Relaxed structures from a DFT study of these cases:
- Si in place of one Ti atom 1.0 Å below the Si-terminated C54-TiSi2(111) surface; axes a < b < c
- Si in place of one Ti atom 1.8 Å below the Si-terminated C54-TiSi2(111) surface; axes a < b < c
- Si in place of one Ti atom 4.7 Å below the Si-terminated C54-TiSi2(111) surface; axes a < b < c

They can include metastable forms, forms that only their symmetry keeps from distorting, and reference structures, such as a clean host or a free molecule. Many lattices were held, and may come from another functional. Learned potentials proposed many of the starting structures, and made any amorphous part.

A slab (37 Si and 17 Ti atoms), relaxed in rev-vdW-DF2 with the first 15 atoms held:
54
Lattice="7.6399 0 0 -3.5942 8.9087 0 0 0 24.4" pbc="T T F"
Si 1.923 2.756 5.5
Si -1.822 5.725 5.5
Si 2.073 8.695 5.5
Si 4.988 2.775 6.434
Si 1.243 5.744 6.434
Si -2.502 8.714 6.434
Ti 3.425 0.784 6.756
Ti -0.319 3.754 6.756
Ti 3.576 6.724 6.756
Ti 6.49 0.804 7.689
Ti 2.746 3.773 7.689
Ti -0.999 6.743 7.689
Si 1.183 1.783 8.011
Si 5.079 4.752 8.011
Si 1.334 7.722 8.011
Si 4.265 1.839 8.928
Si 0.515 4.8 8.922
Si 4.413 7.774 8.927
Si -1.101 2.863 9.214
Si 2.787 5.833 9.204
Si -0.943 8.808 9.217
Si 1.946 2.854 10.132
Si -1.788 5.822 10.127
Si 2.098 8.797 10.134
Ti 0.388 0.86 10.531
Ti 4.277 3.848 10.506
Ti 0.543 6.8 10.499
Ti -0.301 3.88 11.423
Ti 3.583 6.839 11.409
Ti 3.441 0.919 11.454
Si 5.802 1.827 11.733
Si 2.03 4.82 11.698
Si -1.708 7.778 11.681
Si 1.252 1.943 12.652
Si 5.139 4.953 12.671
Si 1.427 7.842 12.684
Si 3.513 2.988 13.025
Si -0.174 5.902 13.031
Si 3.664 8.872 12.98
Si -1.191 3.117 13.687
Si 2.798 5.893 13.743
Si -0.811 8.786 13.694
Ti 4.967 1.041 14.258
Ti -2.434 6.938 14.331
Ti 1.26 3.861 14.355
Si 0.9 1.298 15.138
Ti 4.489 4.193 15.114
Ti 0.792 7.076 15.15
Si 3.209 8.491 15.333
Si -0.826 5.239 15.565
Si 3.018 2.337 15.731
Si -0.931 2.874 16.017
Si 2.954 0.035 16.094
Si 3.091 6.188 16.07

A slab (37 Si and 17 Ti atoms), relaxed in rev-vdW-DF2 with the first 15 atoms held:
54
Lattice="7.6399 0 0 -3.5942 8.9087 0 0 0 24.4" pbc="T T F"
Si 1.923 2.756 5.5
Si -1.822 5.725 5.5
Si 2.073 8.695 5.5
Si 4.988 2.775 6.434
Si 1.243 5.744 6.434
Si -2.502 8.714 6.434
Ti 3.425 0.784 6.756
Ti -0.319 3.754 6.756
Ti 3.576 6.724 6.756
Ti 6.49 0.804 7.689
Ti 2.746 3.773 7.689
Ti -0.999 6.743 7.689
Si 1.183 1.783 8.011
Si 5.079 4.752 8.011
Si 1.334 7.722 8.011
Si 4.262 1.826 8.929
Si 0.517 4.794 8.924
Si 4.407 7.78 8.928
Si -1.097 2.853 9.216
Si 2.791 5.832 9.208
Si -0.947 8.805 9.21
Si 1.947 2.84 10.139
Si -1.795 5.819 10.137
Si 2.101 8.8 10.146
Ti 0.396 0.861 10.542
Ti 4.28 3.843 10.487
Ti 0.536 6.803 10.5
Ti 3.438 0.899 11.425
Ti -0.307 3.869 11.418
Ti 3.581 6.864 11.415
Si 5.792 1.818 11.733
Si 2.035 4.814 11.696
Si -1.728 7.786 11.679
Si 5.13 4.914 12.681
Si 1.404 7.873 12.695
Si 1.249 1.932 12.75
Si 3.53 2.985 12.927
Si -0.233 5.914 12.998
Si 3.733 8.875 13.131
Si -1.122 3.046 13.708
Si 2.811 5.956 13.673
Si -0.907 8.784 13.729
Ti 4.932 0.987 14.329
Ti 1.263 4.007 14.318
Ti -2.475 6.85 14.383
Ti 4.413 3.936 15.123
Ti 0.662 6.978 15.139
Si 2.616 2.055 15.217
Si -0.892 4.98 15.545
Si 3.069 8.249 15.461
Si -0.772 2.551 15.963
Si 2.903 5.851 16.01
Si -0.961 8.741 16.144
Si 0.431 0.605 16.929

A slab (37 Si and 17 Ti atoms), relaxed in rev-vdW-DF2 with the first 15 atoms held:
54
Lattice="7.6399 0 0 -3.5942 8.9087 0 0 0 24.4" pbc="T T F"
Si 1.923 2.756 5.5
Si -1.822 5.725 5.5
Si 2.073 8.695 5.5
Si 4.988 2.775 6.434
Si 1.243 5.744 6.434
Si -2.502 8.714 6.434
Ti 3.425 0.784 6.756
Ti -0.319 3.754 6.756
Ti 3.576 6.724 6.756
Ti 6.49 0.804 7.689
Ti 2.746 3.773 7.689
Ti -0.999 6.743 7.689
Si 1.183 1.783 8.011
Si 5.079 4.752 8.011
Si 1.334 7.722 8.011
Si 4.259 1.837 8.922
Si 0.517 4.794 8.927
Si 4.423 7.775 8.925
Si -1.096 2.871 9.202
Si 2.791 5.83 9.21
Si -0.943 8.804 9.226
Si 1.947 2.857 10.135
Si -1.81 5.827 10.14
Si 2.111 8.782 10.12
Ti 0.394 0.865 10.525
Ti 4.284 3.83 10.525
Ti 0.531 6.798 10.493
Ti -0.317 3.872 11.442
Ti 3.591 6.87 11.404
Ti 3.461 0.92 11.455
Si 5.81 1.862 11.599
Si 2.041 4.818 11.731
Si -1.683 7.767 11.734
Si 1.426 7.788 12.641
Si 1.258 1.95 12.719
Si 5.164 4.874 12.722
Si 3.441 3.065 12.973
Si -0.227 5.915 13.024
Si 3.815 8.834 13.001
Si 2.842 6.002 13.726
Si 2.601 0.016 13.774
Si -1.078 2.941 13.804
Si 4.943 0.958 14.012
Ti -2.464 6.898 14.348
Ti 1.313 3.993 14.367
Ti 0.6 1.119 15.145
Ti 0.723 7.201 15.098
Ti 4.49 4.04 15.16
Si -0.834 5.291 15.574
Si 3.047 8.177 15.602
Si 2.823 2.244 15.698
Si 2.829 5.799 16.062
Si -0.839 3.016 16.159
Si -1.054 8.74 16.18

A slab (37 Si and 17 Ti atoms), relaxed in rev-vdW-DF2 with the first 15 atoms held:
54
Lattice="7.6399 0 0 -3.5942 8.9087 0 0 0 24.4" pbc="T T F"
Si 1.923 2.756 5.5
Si -1.822 5.725 5.5
Si 2.073 8.695 5.5
Si 4.988 2.775 6.434
Si 1.243 5.744 6.434
Si -2.502 8.714 6.434
Ti 3.425 0.784 6.756
Ti -0.319 3.754 6.756
Ti 3.576 6.724 6.756
Ti 6.49 0.804 7.689
Ti 2.746 3.773 7.689
Ti -0.999 6.743 7.689
Si 1.183 1.783 8.011
Si 5.079 4.752 8.011
Si 1.334 7.722 8.011
Si 4.26 1.828 8.928
Si 0.507 4.794 8.94
Si 4.414 7.765 8.929
Si -1.103 2.85 9.229
Si 2.788 5.83 9.208
Si -0.948 8.791 9.213
Si 1.949 2.856 10.13
Si -1.801 5.837 10.145
Si 2.104 8.801 10.134
Ti 0.405 0.865 10.516
Ti 4.289 3.841 10.51
Ti 0.545 6.807 10.524
Ti 3.436 0.902 11.406
Ti -0.325 3.856 11.439
Ti 3.571 6.855 11.418
Si 5.797 1.818 11.726
Si 2.032 4.796 11.713
Si -1.712 7.771 11.759
Si 1.279 1.927 12.724
Si 5.159 4.88 12.72
Si 1.39 7.981 12.778
Si 3.506 2.999 12.941
Si 3.746 8.897 12.943
Si -0.196 5.92 12.969
Si 2.855 5.872 13.709
Si -0.783 8.872 13.765
Si -1.079 2.924 13.909
Ti -2.5 6.949 14.348
Ti 1.321 3.926 14.385
Ti 0.635 6.969 15.123
Ti 0.531 1.053 15.155
Ti 4.441 3.937 15.163
Si 2.78 8.212 15.253
Si 2.915 1.97 15.404
Si -0.945 5.105 15.41
Si 5.54 1.593 15.693
Si 2.843 5.795 16.051
Si -1.12 8.554 16.132
Si -0.422 3.113 16.523

A slab (37 Si and 17 Ti atoms), relaxed in rev-vdW-DF2 with the first 15 atoms held:
54
Lattice="7.6399 0 0 -3.5942 8.9087 0 0 0 24.4" pbc="T T F"
Si 1.923 2.756 5.5
Si -1.822 5.725 5.5
Si 2.073 8.695 5.5
Si 4.988 2.775 6.434
Si 1.243 5.744 6.434
Si -2.502 8.714 6.434
Ti 3.425 0.784 6.756
Ti -0.319 3.754 6.756
Ti 3.576 6.724 6.756
Ti 6.49 0.804 7.689
Ti 2.746 3.773 7.689
Ti -0.999 6.743 7.689
Si 1.183 1.783 8.011
Si 5.079 4.752 8.011
Si 1.334 7.722 8.011
Si 4.316 1.896 8.816
Si 0.502 4.847 8.908
Si 4.424 7.757 8.953
Si -0.958 8.797 9.131
Si -1.079 2.863 9.24
Si 2.811 5.826 9.235
Si 1.831 3.045 10.057
Si -1.803 5.835 10.149
Si 2.195 8.757 10.148
Ti 0.424 0.906 10.518
Ti 4.287 3.776 10.537
Ti 0.581 6.819 10.532
Si 3.115 1.156 11.134
Ti -0.271 3.912 11.427
Ti 3.661 6.849 11.435
Si 5.768 1.817 11.83
Si 2.106 4.812 11.787
Si -1.61 7.773 11.774
Si 1.18 1.99 12.744
Si 5.217 4.903 12.733
Si 1.517 7.843 12.764
Si 3.623 2.917 13.022
Si -0.144 5.937 13.018
Si 3.754 8.872 12.997
Si 2.875 0.04 13.815
Si -0.973 3.039 13.764
Si 2.95 5.951 13.782
Ti -2.335 6.969 14.348
Ti 1.394 3.956 14.415
Ti 5.188 1.009 14.461
Ti 0.615 1.021 15.119
Ti 4.497 4.016 15.171
Ti 0.753 7.002 15.17
Si 2.927 2.073 15.494
Si -0.833 5.116 15.524
Si 3.081 8.039 15.53
Si -0.957 2.78 16.11
Si 2.87 5.711 16.136
Si -0.908 8.649 16.197
